Relaxed point defects in Ho2TeSe2 (Fddd)

Each is one defect in a periodic cell, named by the atoms that it adds and removes. Nearby atoms may have rearranged, and its site needn't be the most stable one. Unless it was free, the lattice is the bulk crystal's, which may come from another functional.

One Se vacancy (Ho24Se23Te12, charge +2), relaxed in r2SCAN+rVV10:
59
Lattice="12.0447 0 0 6.0223 0 -12.2117 6.0223 12.2325 0" pbc="T T T"
Ho 7.174 1.055 -11.395
Ho 13.557 5.092 -11.28
Ho 19.567 9.147 -11.285
Se 16.531 0.97 -11.155
Se 16.408 5.107 -11.136
Se 16.717 9.099 -11.111
Se 10.374 9.222 -11.147
Se 10.7 4.922 -11.037
Te 7.599 3.128 -9.271
Ho 10.558 7.175 -9.259
Te 13.57 11.126 -9.327
Ho 16.531 3.052 -9.216
Te 19.601 6.955 -9.156
Te 13.578 7.29 -9.165
Te 19.51 11.354 -9.171
Te 13.514 2.897 -9.134
Ho 16.595 7.053 -9.102
Ho 16.559 10.938 -9.052
Ho 10.501 11.19 -9.091
Ho 10.57 3.223 -8.794
Se 10.395 0.882 -7.288
Se 4.691 1.041 -7.205
Se 16.445 5.005 -7.191
Se 10.401 9.137 -7.201
Ho 7.536 0.983 -7.075
Se 10.733 5.249 -7.108
Se 16.723 9.106 -7.093
Ho 13.61 5.145 -7.004
Ho 19.605 9.148 -7.02
Ho 4.537 3 -5.203
Se 7.384 2.984 -5.066
Ho 10.57 7.23 -5.114
Ho 16.578 11.219 -5.133
Se 13.731 3.129 -5.029
Se 13.412 7.116 -5.017
Se 7.722 7.207 -5.013
Se 19.425 11.149 -5.021
Se 13.73 11.266 -5.042
Ho 13.56 1.028 -3.161
Ho 7.58 5.098 -3.169
Te 4.54 5.336 -3.193
Te 10.548 1.186 -3.06
Te 10.558 4.953 -3.066
Te 16.559 9.016 -3.056
Ho 13.543 9.196 -3.118
Ho 7.54 1.023 -3.005
Ho 13.53 5.127 -2.997
Ho 7.529 9.177 -2.957
Te 10.536 9.377 -2.99
Te 4.527 0.906 -2.934
Se 13.794 3.016 -1.082
Se 7.345 3.127 -1.103
Ho 4.549 3.311 -1.118
Se 7.692 7.057 -1.094
Se 13.388 7.189 -1.09
Se 13.686 11.167 -1.079
Se 7.334 11.296 -1.086
Ho 16.503 11.177 -0.972
Ho 10.537 7.123 -0.927

One Te vacancy (Ho24Se24Te11, charge +2), loosely relaxed in r2SCAN+rVV10:
59
Lattice="12.0447 0 0 6.0223 0 -12.2117 6.0223 12.2325 0" pbc="T T T"
Ho 7.535 0.834 -11.501
Ho 13.516 5.184 -11.327
Ho 19.574 9.134 -11.254
Se 16.815 1.017 -11.142
Se 10.67 5.031 -11.08
Se 16.38 5.165 -11.15
Se 16.727 9.148 -11.131
Se 10.381 9.252 -11.122
Se 10.266 1.2 -11.027
Ho 16.399 3.115 -9.307
Te 13.55 2.915 -9.165
Te 19.573 6.841 -9.166
Ho 10.54 7.167 -9.226
Te 13.551 7.339 -9.164
Te 13.553 11.16 -9.162
Ho 16.574 11.23 -9.229
Te 19.575 11.367 -9.163
Ho 16.56 7.167 -9.102
Ho 10.532 11.229 -9.096
Ho 10.701 3.113 -9.021
Se 4.794 1.203 -7.301
Se 10.291 1.017 -7.184
Se 16.433 5.03 -7.247
Se 10.721 5.164 -7.179
Se 10.377 9.148 -7.196
Se 16.72 9.251 -7.205
Ho 19.573 9.132 -7.074
Ho 13.586 5.183 -7.002
Ho 7.523 0.836 -6.825
Ho 4.537 3.084 -5.18
Ho 10.547 7.161 -5.165
Ho 16.599 11.198 -5.16
Se 7.696 7.154 -5.068
Se 19.425 11.144 -5.069
Se 7.395 2.978 -5.049
Se 13.731 3.135 -5.049
Se 13.4 7.093 -5
Se 13.716 11.206 -4.947
Ho 13.551 1.028 -3.212
Te 4.517 0.886 -3.057
Te 10.541 1.171 -3.057
Te 10.539 4.955 -3.057
Ho 7.537 5.088 -3.15
Te 4.518 5.26 -3.059
Te 16.564 9.014 -3.057
Ho 7.533 9.127 -3.058
Ho 13.549 9.125 -3.058
Te 10.541 9.345 -3.059
Ho 13.543 5.088 -2.965
Ho 7.53 1.029 -2.902
Se 7.366 11.204 -1.167
Se 13.688 2.977 -1.065
Se 7.349 3.135 -1.065
Se 7.682 7.095 -1.116
Ho 10.534 7.162 -0.951
Se 13.384 7.154 -1.046
Se 13.702 11.145 -1.048
Ho 16.528 11.198 -0.954
Ho 4.5 3.083 -0.934

One Ho vacancy (Ho23Se24Te12, charge -3), relaxed in r2SCAN+rVV10:
59
Lattice="12.0447 0 0 6.0223 0 -12.2117 6.0223 12.2325 0" pbc="T T T"
Ho 7.528 1.019 -11.3
Ho 13.511 5.079 -11.333
Ho 19.612 9.191 -11.332
Se 16.725 0.967 -11.11
Se 10.376 1.069 -11.111
Se 10.665 5.03 -11.114
Se 16.381 5.162 -11.117
Se 16.742 9.109 -11.119
Se 10.414 9.241 -11.117
Ho 10.539 7.136 -9.253
Ho 16.561 3.059 -9.223
Te 7.52 3.165 -9.152
Te 19.577 6.977 -9.153
Te 13.547 7.292 -9.154
Te 13.559 11.106 -9.15
Ho 16.562 11.211 -9.223
Te 13.538 2.925 -9.143
Ho 10.517 3.06 -9.081
Ho 16.562 7.136 -9.072
Ho 10.561 11.208 -9.081
Te 19.584 11.345 -9.143
Se 10.386 0.964 -7.197
Se 4.67 1.072 -7.198
Se 16.377 5.043 -7.201
Se 10.698 5.163 -7.189
Se 10.381 9.107 -7.188
Se 16.747 9.229 -7.2
Ho 13.553 5.112 -7.01
Ho 19.571 9.157 -7.011
Ho 7.528 1.02 -6.866
Se 7.314 3.168 -5.173
Ho 10.54 7.135 -5.157
Se 13.766 11.105 -5.172
Ho 4.554 3.02 -5.127
Ho 16.526 11.25 -5.125
Se 13.705 3.142 -5.026
Se 13.377 7.077 -4.994
Se 7.703 7.193 -4.994
Se 19.42 11.126 -5.028
Te 4.524 0.873 -3.087
Ho 13.55 1.017 -3.124
Te 10.531 1.167 -3.089
Ho 7.52 4.961 -3.123
Ho 13.562 9.308 -3.125
Te 10.545 4.944 -3.045
Ho 13.557 5.093 -2.966
Te 4.51 5.255 -3.043
Te 16.572 9.011 -3.042
Ho 7.523 9.177 -2.966
Te 10.536 9.326 -3.044
Se 13.737 3.015 -1.066
Se 7.705 7.082 -1.099
Se 13.375 7.189 -1.099
Se 13.716 11.123 -1.05
Se 7.344 11.254 -1.064
Ho 4.604 2.978 -0.998
Se 7.365 3.146 -1.049
Ho 16.477 11.292 -1.001
Ho 10.54 7.135 -0.933

One Ho vacancy (Ho23Se24Te12, charge -2, atomic moments summing to 0.6 μB), loosely relaxed in r2SCAN+rVV10:
59
Lattice="12.0447 0 0 6.0223 0 -12.2117 6.0223 12.2325 0" pbc="T T T"
Ho 7.528 1.019 -11.294
Ho 13.524 5.078 -11.322
Ho 19.6 9.191 -11.324
Se 16.728 0.965 -11.112
Se 10.373 1.074 -11.113
Se 10.672 5.034 -11.111
Se 16.389 5.157 -11.124
Se 16.735 9.112 -11.124
Se 10.408 9.236 -11.111
Ho 16.555 3.059 -9.229
Te 7.52 3.176 -9.151
Te 19.576 6.977 -9.157
Ho 10.539 7.135 -9.245
Te 13.546 7.293 -9.157
Te 13.56 11.097 -9.151
Ho 16.568 11.212 -9.23
Te 13.539 2.919 -9.14
Ho 10.523 3.06 -9.074
Ho 16.561 7.135 -9.084
Ho 10.556 11.211 -9.075
Te 19.584 11.348 -9.142
Se 10.385 0.96 -7.195
Se 4.672 1.077 -7.195
Se 16.378 5.049 -7.206
Se 10.698 5.16 -7.183
Se 10.381 9.111 -7.184
Se 16.746 9.222 -7.207
Ho 13.55 5.116 -7.023
Ho 19.573 9.154 -7.023
Ho 7.529 1.019 -6.897
Ho 4.551 3.055 -5.158
Ho 10.539 7.135 -5.167
Ho 16.527 11.214 -5.159
Se 7.307 3.114 -5.123
Se 13.771 11.156 -5.123
Se 13.708 3.143 -5.021
Se 13.377 7.083 -5
Se 7.702 7.187 -5.001
Se 19.416 11.126 -5.021
Te 4.518 0.876 -3.085
Ho 13.551 1.019 -3.148
Te 10.538 1.16 -3.086
Ho 7.524 4.982 -3.117
Ho 13.558 9.288 -3.117
Te 10.551 4.938 -3.047
Ho 13.563 5.106 -2.968
Te 4.516 5.254 -3.04
Te 16.567 9.014 -3.039
Ho 7.518 9.163 -2.968
Te 10.531 9.331 -3.046
Se 13.763 2.989 -1.095
Se 7.372 3.146 -1.057
Se 7.705 7.083 -1.091
Se 13.373 7.186 -1.092
Se 13.708 11.125 -1.057
Se 7.318 11.281 -1.095
Ho 4.623 3.018 -0.959
Ho 16.457 11.252 -0.959
Ho 10.539 7.135 -0.927

One interstitial Se atom (Ho24Se25Te12, charge -2), loosely relaxed in r2SCAN+rVV10:
61
Lattice="12.0447 0 0 6.0223 0 -12.2117 6.0223 12.2325 0" pbc="T T T"
Ho 7.578 0.966 -11.283
Ho 19.795 9.103 -11.278
Se 16.413 5.125 -11.154
Ho 13.536 5.472 -11.237
Se 14.456 8.093 -11.195
Se 17.148 9.417 -11.201
Se 16.78 0.907 -11.136
Se 10.419 1.107 -11.143
Se 10.687 5.089 -11.12
Se 10.574 9.171 -11.098
Te 13.528 2.969 -9.289
Ho 16.533 3.081 -9.282
Ho 16.313 7.31 -9.273
Te 7.521 3.162 -9.181
Te 19.497 6.97 -9.156
Te 13.656 11.05 -9.163
Ho 16.719 11.276 -9.245
Ho 10.532 3.073 -9.095
Ho 10.47 7.065 -9.127
Ho 10.637 11.159 -9.083
Te 19.72 11.377 -9.136
Te 13.341 7.254 -8.496
Se 10.402 0.989 -7.176
Se 4.704 1.058 -7.231
Se 16.345 5.01 -7.234
Se 16.733 9.273 -7.235
Ho 7.541 0.963 -7.067
Se 10.593 5.017 -7.107
Se 10.358 9.117 -7.148
Ho 19.572 9.149 -7.073
Ho 13.503 4.885 -6.96
Ho 4.508 3.034 -5.225
Ho 10.573 7.091 -5.164
Ho 16.56 11.208 -5.193
Se 7.349 2.891 -5.083
Se 7.727 7.142 -5.135
Se 19.398 11.157 -5.05
Se 13.723 11.258 -4.997
Se 13.703 3.025 -4.929
Se 13.399 6.987 -4.903
Ho 7.569 4.966 -3.283
Ho 13.589 0.955 -3.087
Te 4.5 5.197 -3.112
Te 16.551 9.004 -3.099
Ho 7.516 9.108 -3.085
Ho 13.539 9.12 -3.102
Te 10.52 9.335 -3.098
Te 4.554 0.868 -3.039
Te 10.577 1.143 -3.036
Te 10.535 4.985 -2.971
Ho 7.561 1.014 -2.923
Ho 13.535 5.058 -2.897
Se 7.413 6.911 -1.492
Se 7.394 3.158 -1.087
Se 13.307 7.185 -1.055
Se 13.807 11.128 -1.086
Se 7.41 11.2 -1.102
Se 13.758 2.946 -1.049
Ho 4.584 3.093 -0.937
Ho 16.628 11.155 -0.924
Ho 10.336 7.302 -0.831

One interstitial Te atom (Ho24Se24Te13, charge -2), loosely relaxed in r2SCAN+rVV10:
61
Lattice="12.0447 0 0 6.0223 0 -12.2117 6.0223 12.2325 0" pbc="T T T"
Ho 7.562 0.999 -11.278
Ho 13.533 5.376 -11.273
Te 14.289 8.27 -11.256
Ho 19.808 9.076 -11.267
Se 17.169 9.383 -11.203
Se 16.762 0.932 -11.132
Se 10.41 1.102 -11.143
Se 10.697 5.084 -11.116
Se 16.41 5.137 -11.148
Se 10.569 9.211 -11.102
Te 13.533 2.95 -9.277
Ho 16.54 3.082 -9.266
Ho 16.706 11.259 -9.256
Te 7.524 3.189 -9.17
Ho 16.364 7.296 -9.248
Te 13.632 11.091 -9.154
Ho 10.535 3.068 -9.09
Te 19.534 6.956 -9.137
Ho 10.519 7.088 -9.138
Ho 10.614 11.176 -9.081
Te 19.701 11.373 -9.138
Te 13.394 7.288 -8.449
Se 10.398 0.973 -7.184
Se 4.693 1.061 -7.228
Se 16.37 5.017 -7.233
Se 16.742 9.269 -7.231
Ho 7.532 0.974 -7.063
Se 10.621 5.03 -7.125
Se 10.374 9.128 -7.145
Ho 19.586 9.151 -7.062
Ho 13.525 4.892 -6.966
Ho 4.5 3.032 -5.225
Ho 10.582 7.103 -5.172
Ho 16.563 11.2 -5.188
Se 7.337 2.869 -5.082
Se 7.742 7.152 -5.119
Se 19.401 11.139 -5.024
Se 13.723 11.242 -5.007
Se 13.698 3.023 -4.945
Se 13.408 6.994 -4.906
Ho 7.608 4.932 -3.308
Ho 13.565 0.97 -3.094
Te 10.554 1.155 -3.061
Te 4.514 5.179 -3.126
Te 16.557 9.007 -3.082
Ho 13.551 9.112 -3.097
Te 10.529 9.322 -3.082
Te 4.534 0.865 -3.042
Te 10.56 4.968 -3
Ho 7.533 9.1 -3.026
Ho 7.545 0.983 -2.928
Ho 13.561 5.059 -2.918
Se 7.37 6.832 -1.524
Se 13.756 2.967 -1.054
Se 7.399 3.131 -1.09
Se 13.331 7.169 -1.055
Se 13.783 11.12 -1.077
Se 7.378 11.253 -1.102
Ho 4.577 3.084 -0.938
Ho 10.382 7.246 -0.866
Ho 16.603 11.186 -0.93

One interstitial Ho atom (Ho25Se24Te12, charge +3), relaxed in r2SCAN+rVV10:
61
Lattice="12.0447 0 0 6.0223 0 -12.2117 6.0223 12.2325 0" pbc="T T T"
Ho 13.532 9.176 -11.358
Ho 7.524 1.14 -11.261
Ho 13.55 4.979 -11.261
Ho 19.549 9.177 -11.349
Se 16.736 0.951 -11.111
Se 10.357 1.075 -11.13
Se 10.717 5.043 -11.129
Se 16.381 5.168 -11.11
Se 16.53 9.129 -11.146
Se 10.569 9.225 -11.146
Ho 16.56 3.06 -9.226
Te 19.543 7.002 -9.242
Ho 10.468 7.072 -9.199
Ho 16.626 11.281 -9.197
Te 19.596 11.349 -9.24
Te 13.548 2.872 -9.13
Ho 10.537 3.058 -9.092
Te 7.526 3.249 -9.132
Te 13.525 7.229 -9.09
Te 13.572 11.122 -9.092
Ho 16.579 7.101 -9.027
Ho 10.516 11.252 -9.028
Se 10.385 0.983 -7.179
Se 4.706 1.082 -7.172
Se 16.369 5.038 -7.171
Se 10.689 5.136 -7.182
Se 10.368 9.102 -7.217
Se 16.725 9.251 -7.216
Ho 19.57 9.175 -7.08
Ho 7.544 1.102 -6.97
Ho 13.531 5.02 -6.967
Ho 4.513 3.059 -5.153
Ho 10.535 7.13 -5.18
Ho 16.556 11.222 -5.176
Se 7.67 7.169 -5.072
Se 19.421 11.182 -5.071
Se 7.37 3.028 -5.005
Se 13.701 3.091 -5.005
Se 13.382 7.06 -5.034
Se 13.709 11.294 -5.037
Ho 13.577 1.039 -3.169
Ho 7.494 5.081 -3.169
Ho 13.547 9.178 -3.184
Te 10.567 1.189 -3.057
Te 10.505 4.934 -3.057
Ho 7.523 9.175 -3.15
Te 4.522 0.853 -3.044
Ho 7.527 1.021 -2.976
Ho 13.545 5.099 -2.974
Te 4.506 5.265 -3.045
Te 16.567 9.042 -3.049
Te 10.527 9.311 -3.049
Se 13.702 2.988 -1.107
Se 7.369 3.131 -1.108
Se 7.66 7.132 -1.052
Se 13.395 7.207 -1.085
Se 13.695 11.147 -1.084
Se 7.387 11.22 -1.052
Ho 10.587 7.075 -0.975
Ho 16.501 11.277 -0.975
Ho 4.513 3.06 -0.936

One interstitial Ho atom (Ho25Se24Te12, charge +2, atomic moments summing to 0.6 μB), relaxed in r2SCAN+rVV10:
61
Lattice="12.0447 0 0 6.0223 0 -12.2117 6.0223 12.2325 0" pbc="T T T"
Ho 7.534 1.111 -11.257
Ho 13.539 5.006 -11.256
Ho 13.535 9.175 -11.338
Ho 19.567 9.174 -11.327
Se 16.532 9.145 -11.155
Se 10.563 9.209 -11.153
Se 16.741 0.962 -11.121
Se 10.372 1.082 -11.131
Se 10.701 5.037 -11.131
Se 16.376 5.16 -11.121
Ho 16.56 3.062 -9.231
Te 19.547 6.997 -9.216
Ho 10.484 7.087 -9.224
Ho 16.613 11.267 -9.222
Te 19.594 11.349 -9.219
Te 13.547 2.885 -9.129
Ho 10.538 3.06 -9.085
Te 7.528 3.234 -9.132
Ho 16.581 7.112 -9.064
Te 13.531 7.234 -9.067
Te 13.565 11.117 -9.066
Ho 10.514 11.243 -9.063
Se 10.381 0.976 -7.188
Se 4.694 1.083 -7.186
Se 16.38 5.034 -7.185
Se 10.69 5.141 -7.187
Se 10.373 9.108 -7.227
Se 16.721 9.245 -7.225
Ho 19.57 9.175 -7.085
Ho 7.535 1.093 -6.972
Ho 13.538 5.031 -6.973
Ho 4.512 3.058 -5.169
Ho 10.537 7.135 -5.193
Ho 16.554 11.217 -5.188
Se 7.677 7.17 -5.065
Se 19.414 11.183 -5.067
Se 7.368 3.024 -5.002
Se 13.702 3.099 -5.001
Se 13.383 7.059 -5.027
Se 13.709 11.295 -5.029
Ho 13.57 1.036 -3.164
Ho 7.498 5.082 -3.166
Ho 13.545 9.178 -3.166
Te 10.561 1.177 -3.056
Te 10.507 4.947 -3.056
Ho 7.522 9.177 -3.141
Te 10.528 9.311 -3.052
Te 4.518 0.86 -3.048
Ho 7.529 1.015 -2.963
Ho 13.542 5.104 -2.964
Te 4.507 5.259 -3.05
Te 16.563 9.041 -3.049
Se 13.701 2.98 -1.099
Se 7.369 3.14 -1.1
Se 7.653 7.134 -1.059
Se 13.402 7.207 -1.086
Se 13.688 11.146 -1.087
Se 7.396 11.22 -1.059
Ho 10.587 7.092 -0.951
Ho 4.513 3.059 -0.938
Ho 16.503 11.262 -0.95

Se in place of one Ho atom (Ho23Se25Te12, charge -1), relaxed in r2SCAN+rVV10:
60
Lattice="12.0447 0 0 6.0223 0 -12.2117 6.0223 12.2325 0" pbc="T T T"
Ho 13.594 5.1 -11.315
Ho 19.582 9.158 -11.33
Se 16.118 0.876 -11.194
Se 10.56 1.11 -11.096
Se 10.764 5.056 -11.113
Se 16.435 5.144 -11.135
Se 16.749 9.081 -11.144
Se 10.368 9.207 -11.129
Se 7.014 1.273 -10.138
Ho 16.721 2.905 -9.349
Ho 16.592 11.254 -9.346
Ho 10.566 7.14 -9.237
Te 13.582 7.408 -9.161
Te 13.49 10.998 -9.22
Ho 10.748 3.009 -9.123
Te 13.677 2.971 -9.134
Te 19.598 6.922 -9.149
Ho 16.582 7.11 -9.083
Ho 10.433 11.251 -9.145
Te 19.524 11.286 -9.117
Te 7.708 3.51 -8.97
Se 16.447 4.986 -7.254
Se 10.309 0.934 -7.242
Se 4.649 1.059 -7.17
Se 10.776 5.16 -7.209
Se 10.34 9.121 -7.212
Se 16.693 9.244 -7.241
Ho 7.471 1.02 -7.019
Ho 13.613 5.124 -6.999
Ho 19.542 9.156 -6.979
Ho 4.5 3.06 -5.169
Ho 10.543 7.134 -5.187
Ho 16.556 11.216 -5.199
Se 7.359 2.974 -5.004
Se 13.719 3.105 -5.04
Se 13.391 7.085 -5.032
Se 7.695 7.174 -5.023
Se 19.39 11.171 -5.033
Se 13.695 11.283 -5.032
Ho 13.543 9.168 -3.154
Te 4.512 0.87 -3.051
Te 10.523 1.163 -3.082
Te 10.541 4.943 -3.081
Ho 7.528 5.089 -3.13
Te 4.537 5.236 -3.053
Te 16.537 9.023 -3.094
Te 10.533 9.311 -3.071
Ho 13.541 1.021 -2.97
Ho 13.578 5.044 -2.96
Ho 7.5 9.222 -2.953
Ho 7.517 1.011 -2.935
Se 7.348 3.132 -1.086
Se 13.705 3.053 -1.086
Se 7.711 7.07 -1.09
Se 13.396 7.188 -1.099
Se 13.698 11.101 -1.116
Se 7.343 11.226 -1.088
Ho 10.556 7.114 -0.96
Ho 4.43 3.013 -0.878
Ho 16.622 11.229 -0.932

Se in place of one Ho atom (Ho23Se25Te12, charge -3), loosely relaxed in r2SCAN+rVV10:
60
Lattice="12.0447 0 0 6.0223 0 -12.2117 6.0223 12.2325 0" pbc="T T T"
Ho 13.611 4.991 -11.313
Ho 19.539 9.268 -11.33
Se 16.205 0.908 -11.196
Se 10.724 1.093 -11.174
Se 10.75 5.047 -11.162
Se 16.459 5.135 -11.169
Se 16.695 9.097 -11.173
Se 10.346 9.218 -11.175
Se 7.394 1.257 -9.812
Ho 16.889 2.888 -9.395
Ho 16.386 11.278 -9.365
Ho 10.56 7.146 -9.28
Ho 10.596 2.991 -9.176
Te 19.58 7.113 -9.221
Te 13.578 7.191 -9.228
Ho 10.535 11.28 -9.187
Te 13.642 2.918 -9.143
Ho 16.571 7.111 -9.102
Te 19.492 11.335 -9.142
Te 13.451 10.678 -8.971
Te 7.664 3.764 -8.816
Se 16.432 5.003 -7.265
Se 10.378 0.942 -7.239
Ho 7.517 1.042 -7.159
Se 4.64 1.078 -7.199
Se 10.767 5.177 -7.238
Se 10.329 9.11 -7.238
Se 16.698 9.232 -7.247
Ho 13.593 5.058 -7.055
Ho 19.546 9.219 -7.039
Ho 4.519 3.063 -5.226
Ho 10.541 7.142 -5.239
Ho 16.55 11.207 -5.226
Se 13.392 7.077 -5.06
Se 7.689 7.197 -5.051
Se 7.36 2.984 -5.017
Se 13.725 3.098 -5.033
Se 19.391 11.179 -5.028
Se 13.709 11.284 -5.047
Ho 7.532 5.09 -3.173
Ho 13.543 9.182 -3.19
Te 4.513 0.87 -3.097
Te 10.533 1.174 -3.108
Te 10.551 4.96 -3.108
Te 4.542 5.241 -3.084
Te 16.538 9.035 -3.089
Te 10.528 9.308 -3.091
Ho 7.523 1.013 -3.01
Ho 13.546 1.023 -2.975
Ho 13.587 5.063 -2.974
Ho 7.493 9.213 -2.962
Se 13.708 11.139 -1.161
Se 7.358 3.117 -1.149
Se 13.717 3.058 -1.099
Se 7.706 7.046 -1.105
Se 13.382 7.223 -1.117
Se 7.353 11.226 -1.098
Ho 10.545 7.118 -0.963
Ho 4.445 3.004 -0.91
Ho 16.626 11.271 -0.917

Se in place of one Ho atom (Ho23Se25Te12, charge -5), relaxed in r2SCAN+rVV10:
60
Lattice="12.0447 0 0 6.0223 0 -12.2117 6.0223 12.2325 0" pbc="T T T"
Ho 13.589 5.027 -11.264
Ho 19.613 9.263 -11.287
Se 16.447 5.142 -11.206
Se 10.417 9.265 -11.182
Se 15.202 0.928 -11.146
Se 10.54 1.099 -11.096
Se 10.745 5.078 -11.144
Se 16.756 9.084 -11.128
Se 6.306 0.717 -10.941
Ho 16.778 2.716 -9.707
Ho 10.606 7.214 -9.261
Ho 16.453 11.245 -9.274
Ho 10.64 11.414 -9.33
Te 19.648 7.02 -9.222
Te 13.631 7.246 -9.221
Ho 10.538 3.022 -9.118
Te 13.579 2.993 -9.073
Ho 16.641 7.07 -9.083
Te 19.501 11.266 -9.05
Te 7.648 3.362 -8.916
Te 13.624 10.772 -8.658
Se 4.716 1.103 -7.274
Se 16.453 4.958 -7.32
Se 10.444 0.955 -7.165
Se 10.782 5.235 -7.224
Se 16.766 9.13 -7.165
Se 10.394 9.153 -7.236
Ho 7.574 1.03 -7.116
Ho 13.622 5.129 -7.04
Ho 19.601 9.151 -7.025
Ho 4.564 3.068 -5.276
Ho 10.596 7.196 -5.248
Ho 16.582 11.177 -5.19
Se 7.398 2.976 -4.975
Se 13.773 3.129 -5.048
Se 13.445 7.125 -5.043
Se 7.755 7.159 -5.039
Se 19.416 11.161 -5.046
Se 13.752 11.323 -4.938
Te 4.569 0.911 -3.096
Te 10.596 1.21 -3.095
Te 10.584 5.002 -3.11
Ho 7.55 5.09 -3.148
Te 4.57 5.25 -3.102
Ho 13.596 9.198 -3.129
Te 10.566 9.323 -3.08
Ho 13.609 1.016 -3.012
Ho 13.627 5.084 -2.989
Ho 7.499 9.199 -2.981
Ho 7.582 1.019 -2.906
Te 16.574 9.155 -2.934
Se 7.545 11.22 -1.212
Se 13.75 3.084 -1.148
Se 7.334 3.167 -1.113
Se 7.73 7.057 -1.097
Se 13.411 7.208 -1.092
Se 13.699 11.121 -1.127
Ho 10.569 7.15 -0.95
Ho 4.444 3.004 -0.863
Ho 16.772 11.604 -0.659

Se in place of one Ho atom (Ho23Se25Te12, charge -2, atomic moments summing to 0.7 μB), relaxed in r2SCAN+rVV10:
60
Lattice="12.0447 0 0 6.0223 0 -12.2117 6.0223 12.2325 0" pbc="T T T"
Ho 19.568 9.204 -11.353
Ho 13.607 5.051 -11.327
Se 16.149 0.873 -11.194
Se 16.451 5.141 -11.161
Se 16.732 9.083 -11.164
Se 10.357 9.205 -11.162
Se 10.639 1.104 -11.139
Se 10.764 5.054 -11.145
Se 7.219 1.356 -9.936
Ho 16.819 2.884 -9.4
Ho 16.52 11.256 -9.362
Ho 10.571 7.146 -9.263
Ho 10.687 3.006 -9.155
Te 19.593 7.027 -9.18
Te 13.583 7.3 -9.194
Ho 10.483 11.265 -9.176
Te 13.665 2.953 -9.147
Ho 16.576 7.104 -9.097
Te 13.485 10.813 -9.125
Te 19.512 11.296 -9.141
Te 7.693 3.717 -8.881
Se 10.335 0.938 -7.257
Se 16.441 4.992 -7.268
Se 4.638 1.069 -7.193
Se 10.781 5.172 -7.23
Se 10.345 9.12 -7.233
Se 16.704 9.236 -7.25
Ho 7.487 1.034 -7.143
Ho 13.61 5.089 -7.028
Ho 19.551 9.192 -6.998
Ho 4.511 3.055 -5.207
Ho 10.547 7.139 -5.221
Ho 16.549 11.215 -5.22
Se 13.395 7.08 -5.05
Se 13.701 11.29 -5.059
Se 7.359 2.967 -5.024
Se 13.723 3.099 -5.044
Se 7.698 7.183 -5.04
Se 19.389 11.182 -5.035
Ho 7.531 5.077 -3.164
Ho 13.545 9.181 -3.189
Te 4.514 0.867 -3.078
Te 10.529 1.168 -3.101
Te 10.55 4.954 -3.104
Te 4.545 5.236 -3.079
Te 16.536 9.03 -3.1
Te 10.53 9.307 -3.087
Ho 7.52 1.01 -2.987
Ho 13.546 1.024 -2.976
Ho 13.59 5.049 -2.976
Ho 7.493 9.22 -2.96
Se 7.355 3.121 -1.124
Se 13.717 3.057 -1.1
Se 7.713 7.054 -1.113
Se 13.391 7.204 -1.125
Se 13.703 11.119 -1.15
Se 7.348 11.229 -1.099
Ho 10.554 7.114 -0.969
Ho 4.441 3.009 -0.904
Ho 16.624 11.254 -0.928

Se in place of one Ho atom (Ho23Se25Te12, charge -4, atomic moments summing to 0.7 μB), loosely relaxed in r2SCAN+rVV10:
60
Lattice="12.0447 0 0 6.0223 0 -12.2117 6.0223 12.2325 0" pbc="T T T"
Ho 13.595 5.045 -11.266
Ho 19.601 9.235 -11.294
Se 15.408 1.006 -11.179
Se 16.454 5.14 -11.18
Se 10.402 9.249 -11.161
Se 10.541 1.107 -11.102
Se 10.752 5.071 -11.138
Se 16.755 9.09 -11.141
Se 6.152 0.697 -10.908
Ho 16.756 2.815 -9.519
Ho 10.597 7.188 -9.254
Ho 16.473 11.257 -9.293
Ho 10.581 11.387 -9.276
Te 19.631 7.014 -9.213
Te 13.62 7.274 -9.205
Ho 10.535 3.022 -9.12
Te 13.578 2.988 -9.08
Ho 16.627 7.094 -9.088
Te 19.516 11.29 -9.087
Te 7.634 3.343 -8.931
Te 13.618 10.892 -8.846
Se 16.461 4.964 -7.309
Se 10.446 0.954 -7.172
Se 4.716 1.091 -7.222
Se 10.785 5.22 -7.219
Se 10.396 9.166 -7.245
Se 16.755 9.169 -7.188
Ho 7.585 1.029 -7.092
Ho 13.622 5.126 -7.04
Ho 19.598 9.164 -7.041
Ho 4.568 3.078 -5.244
Ho 10.591 7.192 -5.242
Ho 16.588 11.187 -5.196
Se 7.748 7.168 -5.05
Se 19.42 11.156 -5.053
Se 7.405 2.976 -4.975
Se 13.776 3.128 -5.044
Se 13.444 7.112 -5.039
Se 13.751 11.306 -4.967
Te 4.571 0.902 -3.089
Te 10.591 1.188 -3.079
Te 10.585 4.988 -3.105
Ho 7.561 5.092 -3.148
Te 4.575 5.253 -3.085
Ho 13.59 9.193 -3.136
Te 10.571 9.321 -3.073
Ho 13.607 1.018 -3.023
Ho 13.627 5.076 -2.976
Te 16.579 9.12 -2.963
Ho 7.514 9.19 -2.988
Ho 7.579 1.019 -2.925
Se 7.513 11.208 -1.208
Se 13.741 3.062 -1.14
Se 7.346 3.161 -1.108
Se 7.735 7.056 -1.097
Se 13.415 7.214 -1.094
Se 13.751 11.124 -1.12
Ho 4.447 3.007 -0.866
Ho 10.574 7.136 -0.947
Ho 16.761 11.458 -0.731
